Relaxed crystal structures

Ba2Cu2ZrS5 (C2/m), relaxed in r2SCAN:
{"group": "C2/m", "cell": {"a": 13.687, "b": 3.954, "c": 9.175, "beta": 116}, "sites": [["Ba", "4i", 0.1784, 0, 0.701], ["Cu", "4i", 0.4496, 0, 0.7099], ["Zr", "2a", 0, 0, 0], ["S", "2d", 0, 0.5, 0.5], ["S", "4i", 0.1423, 0, 0.2995], ["S", "4i", 0.3906, 0, 0.0547]]}

Ba3OTe2 (Pnma), relaxed in r2SCAN:
{"group": "Pnma", "cell": {"a": 9.833, "b": 4.779, "c": 18.987}, "sites": [["Ba", "4c", 0.0187, 0.25, 0.1048], ["Ba", "4c", 0.1464, 0.25, 0.5736], ["Ba", "4c", 0.3236, 0.25, 0.7628], ["O", "4c", 0.3664, 0.25, 0.6339], ["Te", "4c", 0.248, 0.25, 0.953], ["Te", "4c", 0.4195, 0.25, 0.2126]]}

Ba3OTe2 (P4/nmm), relaxed in r2SCAN:
{"group": "P4/nmm", "origin": 2, "cell": {"a": 4.944, "c": 19.412}, "sites": [["O", "2a", 0.75, 0.25, 0], ["Ba", "2c", 0.25, 0.25, 0.0418], ["Te", "2c", 0.25, 0.25, 0.2304], ["Ba", "2c", 0.25, 0.25, 0.4098], ["Te", "2c", 0.25, 0.25, 0.5928], ["Ba", "2c", 0.25, 0.25, 0.7737]]}

Ba3OTe2 (P4/nmm), relaxed in r2SCAN:
{"group": "P4/nmm", "origin": 2, "cell": {"a": 5.046, "c": 17.182}, "sites": [["Ba", "2a", 0.75, 0.25, 0], ["O", "2c", 0.25, 0.25, 0.0508], ["Ba", "2c", 0.25, 0.25, 0.1944], ["Te", "2c", 0.25, 0.25, 0.4012], ["Ba", "2c", 0.25, 0.25, 0.6049], ["Te", "2c", 0.25, 0.25, 0.8207]]}

Ba2MgTe3 (Pnma), relaxed in r2SCAN:
{"group": "Pnma", "cell": {"a": 9.893, "b": 4.791, "c": 19.226}, "sites": [["Ba", "4c", 0.0774, 0.25, 0.2137], ["Ba", "4c", 0.2415, 0.25, 0.9588], ["Mg", "4c", 0.1279, 0.25, 0.6342], ["Te", "4c", 0.0082, 0.25, 0.4019], ["Te", "4c", 0.1867, 0.25, 0.7757], ["Te", "4c", 0.3804, 0.25, 0.5723]]}
